Relaxed structures: amorphous SiO2/HfO2 with an oxide layer of 50% C and 50% Ga

Each slab has the added oxide between SiO2 below and HfO2 above. Learned potentials melted, quenched and relaxed it. DFT then relaxed only its middle, for up to 12 steps.

A slab (C4Ga4Hf24O110Si24), relaxed in r2SCAN:
166
Lattice="10.5 0 0 0 10.5 0 0 0 30" pbc="T T F"
O 3.78 10.468 5.428
O 1.109 0.936 5.506
O 9.047 0.356 5.717
O 6.567 9.819 5.686
O 8.426 7.992 5.845
Si 2.573 0.771 6.187
Si 8.095 9.594 6.218
Si 10.237 1.318 6.341
O 6.473 6.124 6.343
O 10.096 2.97 6.351
Si 5.128 10.182 6.352
O 3.135 2.263 6.526
O 8.878 5.301 6.59
Si 7.968 6.648 6.7
O 5.051 3.951 6.871
O 5.435 1.147 7.034
O 4.681 8.892 7.237
Si 4.541 2.48 7.322
Si 9.962 4.317 7.314
Si 5.628 5.337 7.494
O 0.673 5.413 7.593
O 2.347 10.496 7.623
O 8.275 9.634 7.831
O 10.433 0.871 7.896
O 2.32 7.533 8.012
O 4.578 6.407 8.102
O 7.896 7.128 8.27
Si 3.906 7.888 8.251
Si 0.96 6.769 8.487
O 10.276 7.886 8.475
Si 1.273 0.52 8.727
O 6.603 4.826 8.693
O 9.624 3.639 8.761
Si 8.754 8.41 8.783
O 4.354 2.448 8.928
O 1.328 2.136 9.234
O 4.135 8.407 9.744
Si 0.044 2.877 9.926
O 1.108 6.415 10.066
O 1.605 10.389 10.204
Si 6.471 4.808 10.295
O 8.47 8.826 10.282
Si 4.505 2.614 10.476
O 4.979 4.197 10.629
O 9.654 1.799 10.808
O 6.593 6.297 10.887
O 5.762 1.778 11.033
O 0.674 3.865 11.03
O 3.15 2.079 11.173
O 7.424 3.814 11.15
Si 3.892 8.553 11.331
Si 2.508 0.604 11.446
Si 1.141 7.033 11.573
O 3.737 10.112 11.668
O 2.549 7.786 11.787
O 10.399 8.008 11.841
Si 8.965 8.71 11.817
O 3.097 4.832 11.902
Si 6.635 2.683 12.079
O 5.192 8.086 12.141
Si 1.597 4.41 12.242
Si 9.191 1.286 12.296
Si 6.435 7.083 12.303
O 9.187 10.182 12.381
O 7.822 7.867 12.616
O 7.712 1.723 12.728
O 0.927 5.844 12.667
O 1.704 0.761 12.832
Ga 4.541 4.724 12.967
O 5.63 3.288 13.177
O 5.985 5.993 13.431
O 10.053 1.9 13.509
O 1.659 3.378 13.486
O 8.852 4.942 13.814
Si 1.125 1.891 13.858
C 9.23 5.863 14.401
O 3.859 5.24 14.606
O 2.344 7.87 14.871
O 9.588 6.791 15.008
O 4.699 0.781 15.061
O 1.437 1.687 15.425
C 4.813 1.856 15.485
O 9.381 10.39 15.518
Hf 5.653 5.85 15.648
O 6.393 7.651 15.643
C 1.705 8.461 15.804
O 4.908 2.924 15.926
Hf 2.55 6.014 15.861
O 1.64 9.701 15.911
C 8.495 0.452 16.01
O 1.19 4.73 16.258
O 7.031 4.694 16.43
O 7.59 0.987 16.501
Ga 1.219 3.049 16.723
O 1.163 7.644 16.692
O 4.119 6.129 16.962
Ga 6.9 8.196 17.243
Hf 1.732 0.463 17.545
O 2.704 2.29 17.628
O 0.011 2.03 17.692
O 8.52 8.796 17.939
O 9.325 5.997 18.024
Hf 7.745 4.915 18.221
O 6.534 6.613 18.227
O 3.348 10.173 18.326
Hf 10.273 7.685 18.378
O 6.117 9.361 18.437
O 0.587 9.621 18.518
O 5.03 2.907 18.961
O 8.158 2.993 19
O 1.339 3.787 19.245
O 1.295 6.83 19.349
Hf 10.158 2.628 19.597
Hf 3.125 2.694 19.558
Hf 4.686 9.907 19.714
O 1.373 1.236 19.831
Hf 7.859 9.587 19.761
O 6.581 0.645 20.135
Hf 6.476 2.672 20.144
O 6.64 4.817 20.08
Hf 5.747 6.667 20.066
O 9.617 8.457 20.308
Ga 0.379 10.16 20.259
O 9.307 0.784 20.399
O 4.209 8.023 20.421
O 9.84 4.505 20.531
O 3.364 4.571 20.539
Hf 1.332 5.355 20.482
O 3.962 1.106 20.57
O 7 8.029 20.598
O 0.155 2.769 22.106
O 5.408 2.769 22.111
O 0.158 6.265 22.104
O 5.407 6.27 22.112
O 0.157 9.766 22.105
O 5.41 9.766 22.11
O 2.882 2.771 22.308
O 8.128 2.77 22.299
O 2.881 6.272 22.306
O 8.13 6.272 22.299
O 2.88 9.773 22.308
O 8.132 9.77 22.3
Hf 3.996 1.022 22.599
Hf 9.245 1.022 22.587
Hf 3.997 4.523 22.596
Hf 9.245 4.521 22.585
Hf 3.994 8.024 22.598
Hf 9.246 8.021 22.586
Hf 1.409 2.77 23.692
Hf 6.662 2.768 23.693
Hf 1.408 6.268 23.692
Hf 6.664 6.271 23.693
Hf 1.407 9.77 23.693
Hf 6.664 9.767 23.693
O 0.116 1.02 24.061
O 2.556 1.021 24.123
O 5.37 1.02 24.068
O 7.811 1.019 24.115
O 0.115 4.521 24.06
O 2.557 4.521 24.12
O 5.369 4.523 24.069
O 7.809 4.521 24.112
O 0.115 8.021 24.061
O 2.554 8.021 24.121
O 5.368 8.025 24.068
O 7.812 8.019 24.116

A slab (C4Ga4Hf24O110Si24), relaxed in r2SCAN:
166
Lattice="10.5 0 0 0 10.5 0 0 0 29" pbc="T T F"
O 0.8 4.905 5.028
O 2.121 7.28 5.012
O 3.674 9.359 5.318
O 4.831 1.484 5.422
O 0.813 2.128 5.374
O 10.127 7.461 5.383
O 3.021 3.514 5.489
Si 0.868 6.426 5.596
O 6.137 9.443 5.653
Si 1.425 3.586 5.777
O 0.05 10.174 5.787
Si 4.831 10.38 5.896
Si 3.241 7.932 5.984
Si 4.372 2.923 6.178
O 5.405 4.219 6.162
O 4.287 6.705 6.169
Si 9.913 8.779 6.337
O 6.742 6.724 6.405
Si 0.687 0.964 6.524
Si 6.857 8.357 6.649
O 8.355 8.876 6.567
Si 5.452 5.758 6.776
O 1.055 6.288 7.215
O 2.126 0.716 7.266
O 1.073 3.748 7.352
O 2.691 8.242 7.502
O 4.603 10.493 7.488
O 10.264 1.556 7.747
O 4.023 2.496 7.721
O 0.096 8.623 7.799
Si 3.498 0.993 8.119
Si 1.317 7.613 8.105
O 6.269 8.581 8.135
O 5.309 5.519 8.382
Si 0.381 2.865 8.507
O 9.669 3.94 8.635
O 7.346 4.318 9.252
O 3.193 0.735 9.624
Si 5.819 4.55 9.607
O 1.573 7.401 9.657
Si 6.446 9.113 9.681
Si 8.828 4.66 9.752
O 9.158 6.247 9.88
O 5.135 3.095 10.046
O 7.23 0.016 10.069
O 0.72 2.583 10.106
O 4.928 9.255 10.309
O 7.396 8.046 10.423
Si 3.721 10.245 10.781
Si 8.839 7.48 10.903
O 10.103 8.563 10.882
O 5.798 5.375 11.008
Si 1.214 8.265 10.976
O 9.152 3.948 11.172
O 2.379 9.408 11.19
O 9.273 1.29 11.395
Si 10.159 2.684 11.426
Si 7.775 0.679 11.477
Si 5.223 2.281 11.492
O 4.355 0.909 11.755
O 6.766 1.907 11.78
O 3.546 5.603 12.046
O 1.368 7.218 12.181
Si 5.009 5 12.349
O 8.628 6.94 12.397
O 4.818 3.402 12.586
O 7.675 10.11 12.734
O 0.318 2.996 12.871
Si 2.485 6.374 12.931
O 1.127 10.43 13.468
O 5.788 5.599 13.63
O 6.188 8.016 13.656
O 1.653 5.356 13.892
Hf 7.703 6.373 14.025
Si 7.143 9.274 14.012
Ga 0.11 4.345 14.12
O 3.244 7.256 14.057
C 0.538 0.163 14.431
O 8.247 1.998 14.447
O 8.924 4.918 14.371
O 8.339 8.458 14.83
Ga 5.002 7.069 14.95
O 6.216 10.313 14.955
O 2.001 2.437 15.06
C 7.622 2.626 15.177
O 10.429 0.398 15.398
C 3.004 2.879 15.442
O 0.661 8.058 15.462
O 4.574 8.867 15.59
C 5.053 10.024 15.554
Hf 1.911 6.613 15.675
O 4.005 3.336 15.814
O 6.983 3.25 15.914
O 6.732 6.428 15.931
O 4.439 0.49 16.088
O 0.584 5.126 16.059
Ga 9.578 8.36 16.237
O 3.949 6.201 16.25
O 9.187 6.905 17.44
Hf 7.397 5.585 17.635
O 9.582 9.503 17.711
O 1.932 6.624 17.773
O 1.982 1.261 17.94
O 8.979 4.274 17.869
O 2.08 9.304 17.919
O 2.09 4.123 17.951
O 5.619 4.562 17.976
O 5.457 9.521 17.972
Hf 3.738 0.066 18.097
Hf 0.262 5.366 18.12
Hf 3.732 5.391 18.126
Ga 0.543 0.081 18.352
O 7.248 1.923 18.985
O 7.167 7.001 18.992
O 4.105 1.781 19.12
O 10.482 1.674 19.23
Hf 2.026 2.739 19.342
O 3.982 6.996 19.278
Hf 9.067 8.233 19.323
Hf 8.901 2.9 19.429
Hf 5.692 3.058 19.433
Hf 2.05 8.007 19.412
Hf 5.671 8.342 19.444
O 0.201 6.925 19.539
O 0.334 4.147 19.825
O 3.791 4.199 19.881
O 7.349 4.306 19.944
O 7.43 9.343 19.95
O 0.358 9.44 19.905
O 3.75 9.483 19.914
O 2.081 3.029 21.523
O 5.578 3.031 21.525
O 9.08 3.026 21.527
O 2.08 8.277 21.539
O 5.578 8.279 21.54
O 9.079 8.275 21.538
O 2.08 0.303 21.727
O 5.583 0.304 21.729
O 9.081 0.298 21.732
O 2.08 5.555 21.724
O 5.585 5.555 21.729
O 9.082 5.553 21.725
Hf 0.331 4.441 22.009
Hf 3.831 4.443 22.009
Hf 7.333 4.441 22.013
Hf 0.332 9.689 22.023
Hf 3.831 9.691 22.023
Hf 7.329 9.689 22.025
Hf 2.082 1.78 23.109
Hf 5.581 1.779 23.11
Hf 9.082 1.775 23.111
Hf 2.081 7.022 23.119
Hf 5.583 7.024 23.12
Hf 9.082 7.021 23.119
O 0.331 0.631 23.541
O 3.831 0.632 23.54
O 7.331 0.63 23.545
O 0.334 3.07 23.48
O 3.827 3.071 23.48
O 7.327 3.068 23.482
O 0.33 5.875 23.54
O 3.831 5.876 23.539
O 7.336 5.875 23.543
O 0.331 8.317 23.495
O 3.83 8.317 23.495
O 7.326 8.315 23.496

A slab (C4Ga4Hf24O110Si24), relaxed in r2SCAN:
166
Lattice="10.5 0 0 0 10.5 0 0 0 30" pbc="T T F"
O 8.537 1.519 5.497
O 7.627 9.33 5.533
O 7.318 6.586 5.598
O 9.685 7.836 5.729
O 0.241 3.421 5.839
O 8.149 4.062 5.771
O 1.026 5.926 6.003
O 5.529 4.662 6.143
Si 7.677 0.293 6.227
Si 9.214 2.897 6.156
Si 8.112 7.9 6.163
Si 7.079 5.138 6.333
O 2.837 4.144 6.391
Si 1.261 4.443 6.64
Si 0.442 7.311 6.581
O 6.146 0.677 6.661
O 1.574 8.473 6.847
Si 4.309 4.074 7.069
O 4.557 2.524 7.381
O 8.451 0.153 7.645
O 9.367 2.627 7.754
O 7.882 7.853 7.784
O 7.405 5.312 7.925
Si 5.653 1.527 7.98
O 10.353 6.924 8.032
O 3.285 7.091 8.145
Si 2.449 8.462 8.231
O 0.984 4.418 8.26
Si 8.473 1.536 8.514
O 4.376 4.827 8.504
O 7.002 2.208 8.583
O 3.362 9.729 8.579
Si 7.291 6.694 8.773
O 5.745 7.101 8.921
Si 4.351 6.326 9.079
O 5.08 0.865 9.32
Si 0.049 7.593 9.506
O 1.435 8.42 9.483
O 9.057 0.908 9.938
Si 0.798 4.709 9.859
Si 3.929 10.428 9.89
O 9.421 8.646 10.033
O 7.929 6.437 10.233
O 0.321 6.219 10.293
O 2.22 4.429 10.618
O 3.978 6.435 10.624
O 10.204 3.845 10.748
O 2.796 0.702 10.766
O 4.574 9.237 10.761
Si 9.444 10.087 10.844
O 0.481 10.086 11.354
Si 7.606 6.249 11.825
Si 1.889 0.081 11.984
O 6.126 5.588 11.978
Si 4.637 6.212 12.077
O 8.417 10.031 12.127
Si 10.051 4.348 12.323
Si 2.293 4.556 12.254
Si 4.475 9.103 12.367
O 8.685 5.221 12.487
O 7.537 7.67 12.58
O 0.877 5.251 12.7
O 2.948 9.555 12.725
O 3.607 5.262 12.839
O 4.65 7.594 12.888
O 5.83 9.836 12.883
O 2.346 3.128 12.955
Si 7.344 9.22 13.075
O 1.315 0.925 13.195
O 10.208 3.082 13.347
O 10.302 7.963 13.63
Si 1.171 2.4 13.797
C 10.278 8.961 14.204
O 7.537 9.301 14.687
O 10.288 10.005 14.739
O 1.484 2.304 15.342
O 7.022 3.55 15.476
C 7.387 4.654 15.482
O 7.727 5.745 15.499
O 2.831 7.426 15.826
C 3.356 8.601 15.874
O 4.637 8.71 15.917
O 2.59 9.637 15.895
O 5.388 0.944 16.122
Hf 6.44 9.788 16.313
O 0.823 4.763 16.58
O 0.098 8.168 16.611
O 3.971 4.835 16.737
Ga 0.919 2.969 16.947
Hf 0.742 10.028 16.864
Hf 1.26 6.578 17.001
O 7.721 0.771 17.067
O 10.392 1.317 17.097
Ga 6.336 2.078 17.179
C 4.579 5.51 17.455
O 5.283 6.186 18.128
O 7.126 8.926 18.087
O 2.094 2.505 18.342
O 4.979 2.431 18.444
O 7.482 3.026 18.424
O 2.628 6.845 18.493
O 1.987 10.076 18.452
Hf 8.948 1.367 18.616
O 9.865 9.815 18.597
O 10.024 3.217 18.688
O -0.001 6.553 18.653
O 7.932 6.094 18.782
O 4.537 9.765 18.781
Hf 3.464 1.096 19.009
Hf 8.847 7.939 18.963
Ga 8.843 4.547 19.325
Ga 3.494 8.276 19.318
O 7.31 0.847 19.874
Hf 6.223 9.675 20.035
Hf 6.129 2.84 20.136
Hf 1.073 3.002 20.155
O 2.156 4.631 20.23
Hf 1.22 6.358 20.25
Hf 0.811 9.945 20.199
Hf 6.358 6.137 20.251
O 7.432 8.054 20.431
O 2.135 1.142 20.51
O 10.057 1.171 20.486
O 5.009 4.595 20.532
O 4.897 7.853 20.497
O 2.099 8.307 20.515
O 4.826 1.147 20.622
O 7.465 4.405 20.586
O 10.061 8.178 20.625
O 10.171 4.743 20.669
O 0.76 2.848 22.279
O 6.008 2.853 22.258
O 0.759 6.353 22.281
O 6.006 6.357 22.26
O 0.76 9.855 22.28
O 6.005 9.864 22.256
O 8.733 2.85 22.466
O 3.479 2.855 22.462
O 3.476 6.357 22.458
O 8.733 6.353 22.469
O 3.477 9.856 22.46
O 8.733 9.852 22.464
Hf 4.596 1.106 22.741
Hf 4.595 4.606 22.741
Hf 4.593 8.108 22.739
Hf 9.851 1.101 22.761
Hf 9.848 4.601 22.763
Hf 9.849 8.104 22.763
Hf 7.256 2.851 23.847
Hf 7.256 6.354 23.848
Hf 7.256 9.855 23.845
Hf 2.015 2.852 23.86
Hf 2.015 6.354 23.861
Hf 2.015 9.854 23.861
O 0.72 1.105 24.238
O 5.964 1.11 24.217
O 0.718 4.603 24.238
O 5.963 4.608 24.215
O 0.719 8.105 24.238
O 5.963 8.113 24.21
O 3.164 1.103 24.278
O 8.406 1.1 24.279
O 3.162 4.605 24.276
O 8.402 4.601 24.279
O 3.163 8.104 24.277
O 8.403 8.104 24.281

A slab (C4Ga4Hf24O110Si24), relaxed in r2SCAN:
166
Lattice="10.5 0 0 0 10.5 0 0 0 30" pbc="T T F"
O 0.289 7.352 5.495
O 8.168 8.371 5.494
O 5.524 9.154 5.625
O 7.539 0.433 5.654
O 8.546 5.795 5.703
O 2.95 8.216 5.7
O 7.878 3.098 6.029
Si 9.219 7.242 6.028
Si 7.068 9.426 6.095
O 3.415 0.221 6.356
O 9.895 1.526 6.422
O 10.325 4.081 6.4
Si 1.636 7.568 6.421
Si 4.06 9.236 6.354
Si 8.265 1.59 6.53
O 1.94 2.366 6.549
Si 8.732 4.411 6.522
Si 0.412 2.685 6.965
O 2.099 6.208 7.194
Si 2.875 1.327 7.399
O 9.375 7.399 7.645
O 1.203 8.597 7.611
O 7.112 9.356 7.727
O 4.313 8.902 7.906
O 4.19 2.051 8.045
O 7.849 1.303 8.109
O 8.316 4.594 8.066
Si 10.303 8.498 8.409
O 9.588 9.929 8.359
O 1.874 0.763 8.589
O 0.317 2.795 8.594
O 5.764 4.244 8.595
O 3.12 4.274 8.619
Si 2.657 5.803 8.669
Si 8.041 10.284 8.695
Si 4.426 3.384 8.948
O 3.954 6.67 9.125
Si 7.22 4.517 9.217
Si 4.238 8.246 9.366
Si 0.984 1.701 9.605
O 1.457 5.933 9.76
O 7.314 5.945 9.973
O 0.007 8.123 9.952
O 3.056 8.966 10.152
O 7.669 9.974 10.213
O 7.536 3.385 10.335
O 5.584 8.384 10.255
O 10.255 1.185 10.555
O 4.52 3.154 10.555
O 2.112 2.067 10.725
Si 0.538 6.812 10.762
Si 6.8 8.94 11.13
O 9.724 5.996 11.217
Si 8.123 6.197 11.357
O 7.731 7.725 11.735
Ga 2.265 8.885 11.717
Si 7.518 3.449 11.96
O 1.365 7.374 12.032
Si 9.903 1.424 12.149
Si 4.577 3.245 12.158
Si 2.183 1.506 12.262
O 8.711 2.488 12.444
O 7.659 5.02 12.389
O 6.41 9.796 12.449
O 2.281 10.43 12.54
O 6.119 2.885 12.559
O 9.446 0.005 12.742
O 0.754 1.974 12.886
O 3.528 2.183 12.901
O 4.071 4.613 12.888
O 3.871 8.041 13.06
Ga 7.859 10.155 13.41
C 3.616 7.328 13.945
Ga 3.496 4.077 14.556
O 6.235 7.418 14.677
O 10.087 7.798 14.781
O 3.362 6.67 14.862
O 7.806 10.013 15.143
O 1.845 3.995 15.169
O 9.614 4.279 15.372
O 4.858 3.762 15.648
C 6.851 7.243 15.646
C 0.104 8.068 15.783
Si 0.564 4.217 16.118
O 7.634 1.952 16.297
O 4.782 1.028 16.383
Si 8.2 0.357 16.46
O 7.468 7.059 16.614
Ga 8.858 3.292 16.743
C 4.638 10.4 16.651
O 0.645 8.343 16.775
O 9.752 0.385 16.897
O 4.445 9.29 16.866
O 0.733 5.573 17.021
O 0.168 2.979 17.186
Hf 5.851 3.091 17.16
O 7.452 4.344 17.516
O 7.265 10.206 17.606
O 4.846 4.132 18.544
Hf 0.265 0.985 18.61
O 2.024 1.914 18.783
O 5.946 1.851 18.808
O 9.095 7.239 18.801
O 8.883 2.094 18.883
Hf 0.514 6.159 18.87
O 2.355 7.168 18.892
O 5.661 6.699 19.039
Hf 7.576 5.818 19.071
Hf 7.492 0.56 19.375
Hf 3.749 5.66 19.43
O 1.293 9.878 19.359
O 1.835 4.744 19.544
O 9.528 4.869 19.561
O 9.361 10.249 19.743
O 4.132 9.386 20.038
Hf 2.32 8.607 20.325
Hf 2.247 2.92 20.406
Hf 5.471 3.037 20.44
O 7.145 4.32 20.352
Hf 8.961 3.223 20.515
Hf 5.567 8.175 20.481
Hf 9.07 8.408 20.451
O 7.114 9.447 20.465
O 0.314 2.177 20.822
O 0.384 7.389 20.807
O 3.939 4.33 20.868
O 7.51 6.993 20.903
O 3.904 1.805 20.971
O 7.333 1.867 21.015
O 3.882 6.99 21
O 2.126 3.036 22.599
O 5.623 3.032 22.598
O 9.126 3.03 22.598
O 2.119 8.284 22.594
O 5.625 8.281 22.596
O 9.128 8.281 22.596
O 2.126 0.509 22.79
O 5.625 0.505 22.788
O 9.125 0.505 22.787
O 2.124 5.757 22.789
O 5.626 5.756 22.789
O 9.125 5.752 22.785
Hf 0.376 1.625 23.081
Hf 3.876 1.626 23.082
Hf 7.376 1.623 23.08
Hf 0.374 6.875 23.078
Hf 3.875 6.873 23.077
Hf 7.377 6.872 23.078
Hf 2.124 4.29 24.182
Hf 5.625 4.288 24.181
Hf 9.125 4.288 24.18
Hf 2.123 9.538 24.178
Hf 5.624 9.538 24.177
Hf 9.125 9.537 24.179
O 7.375 2.997 24.55
O 3.871 8.248 24.545
O 7.377 8.247 24.548
O 0.374 0.189 24.608
O 3.875 0.188 24.607
O 7.374 0.188 24.607
O 0.375 2.998 24.553
O 3.876 2.998 24.554
O 0.373 5.439 24.607
O 3.874 5.44 24.607
O 7.376 5.439 24.608
O 0.374 8.246 24.552

A slab (C4Ga4Hf24O110Si24), relaxed in r2SCAN:
166
Lattice="10.5 0 0 0 10.5 0 0 0 30" pbc="T T F"
O 8.62 4.161 5.44
O 5.714 4.137 5.632
O 0.747 5.16 5.598
O 2.702 7.331 5.725
O 5.277 7.773 5.912
O 7.341 6.293 6.049
O 3.892 2.138 6.06
Si 7.195 4.681 6.11
O 3.81 9.864 6.237
Si 10.064 4.243 6.26
O 3.202 4.806 6.348
Si 2.022 5.938 6.315
Si 4.367 3.67 6.483
Si 3.845 8.242 6.48
O 0.061 2.708 6.609
O 7.486 8.92 6.698
Si 6.628 7.547 6.766
O 9.301 0.423 6.878
Si 3.911 0.792 7.018
Si 8.727 9.537 7.529
O 7.202 4.192 7.648
O 9.757 8.275 7.611
Si 9.943 1.676 7.733
O 9.688 4.899 7.711
O 1.394 6.51 7.697
O 2.667 0.768 8.028
O 5.21 1.019 8.014
O 4.679 3.568 8.072
O 3.847 7.892 8.084
O 6.277 7.185 8.332
Si 0.535 7.675 8.418
Si 8.517 4.153 8.568
O 8.979 2.593 8.684
O 1.433 8.998 8.662
O 0.371 0.977 8.864
Si 5.148 2.332 9.001
O 8.257 10.079 8.98
Si 1.675 0.043 9.066
Si 4.896 7.31 9.19
O 6.515 2.613 9.823
O 0.025 6.983 9.786
O 8.248 5.016 9.885
O 4.412 5.893 9.865
O 4.026 2.116 10.16
O 4.976 8.331 10.459
Si 8.395 10.046 10.566
O 2.208 10.482 10.583
O 2.027 5.67 10.974
O 7.657 8.661 10.953
O 9.931 9.822 11.063
Si 0.587 6.346 11.16
O 7.796 0.868 11.282
Si 3.611 5.559 11.259
Si 7.015 2.286 11.357
Si 8.473 4.999 11.484
Si 4.123 2.465 11.74
O 10.067 5.216 11.731
O 7.899 3.539 11.904
O 3.871 4.075 11.877
Si 4.727 8.191 12.071
O 5.647 2.149 12.24
O 7.748 6.289 12.19
O 0.708 7.621 12.152
Si 2.52 10.46 12.163
O 4.06 6.72 12.317
Si 7.657 7.91 12.375
Si 10.433 9.023 12.388
O 3.079 1.469 12.528
O 3.715 9.388 12.518
O 6.14 8.245 12.928
O 1.139 10.005 12.967
O 9.002 8.549 13.148
O 8.395 1.819 14.258
O 8.355 4.056 14.722
C 8.494 2.744 15.017
O 1.142 7.459 15.173
O 1.171 2.029 15.289
O 4.895 6.334 15.429
O 4.906 3.134 15.938
C 0.507 8.134 15.869
C 4.065 6.819 16.215
C 1.285 2.043 16.431
O 8.746 2.626 16.356
O 3.799 8.075 16.355
O 10.374 8.827 16.556
Hf 8.492 4.626 16.667
Ga 5.039 4.716 16.72
Ga 4.979 1.631 16.822
O 3.517 0.413 16.939
O 6.197 0.177 16.952
O 3.448 5.943 17.001
Ga 4.755 9.495 16.953
O 6.693 5.429 17.136
O 10.035 5.68 17.084
O 1.409 2.075 17.601
O 4.989 1.713 18.75
O 4.808 4.423 18.731
O 8.396 4.305 18.794
O 1.467 7.176 18.816
O 4.73 9.568 18.838
O 8.504 1.562 18.936
O 1.482 4.614 18.926
O 8.433 9.643 18.936
Hf 10.288 5.917 19.042
O 4.955 6.938 18.96
O 8.394 6.862 18.984
O 1.23 10.177 18.996
Hf 3.112 0.473 19.051
Hf 6.806 0.481 19.111
Hf 6.683 5.83 19.237
Hf 3.117 5.941 19.197
Ga 9.956 0.399 19.38
O 2.987 2.111 20.197
O 10.414 2.045 20.312
Hf 8.499 3.071 20.343
Hf 4.918 3.163 20.311
Hf 8.425 8.331 20.435
Hf 1.363 8.535 20.384
O 6.668 2.05 20.517
Hf 1.393 3.366 20.46
Hf 4.912 8.346 20.471
O 10.228 7.337 20.616
O 3.11 7.34 20.69
O 6.591 4.54 20.806
O 10.125 4.581 20.816
O 6.655 7.283 20.75
O 6.568 9.834 20.796
O 3.169 9.88 20.808
O 3.229 4.606 20.856
O 10.101 9.819 20.929
O 1.393 3.439 22.517
O 4.891 3.444 22.514
O 8.4 3.439 22.517
O 1.396 8.688 22.524
O 4.895 8.693 22.522
O 8.404 8.688 22.525
O 1.392 0.716 22.72
O 4.893 0.718 22.714
O 8.396 0.715 22.718
O 1.394 5.967 22.718
O 4.896 5.971 22.71
O 8.396 5.968 22.714
Hf 3.145 4.856 22.998
Hf 6.645 4.857 22.997
Hf 10.146 4.854 23.002
Hf 3.142 10.105 23.007
Hf 6.643 10.105 23.006
Hf 10.145 10.102 23.011
Hf 1.393 2.194 24.105
Hf 4.892 2.194 24.099
Hf 8.394 2.191 24.103
Hf 1.396 7.439 24.109
Hf 4.897 7.441 24.104
Hf 8.398 7.438 24.108
O 3.144 1.048 24.529
O 6.641 1.048 24.527
O 10.142 1.046 24.533
O 3.142 3.489 24.473
O 6.642 3.488 24.469
O 10.143 3.487 24.478
O 3.149 6.294 24.526
O 6.646 6.294 24.525
O 10.145 6.293 24.53
O 3.144 8.737 24.481
O 6.647 8.736 24.478
O 10.148 8.735 24.487
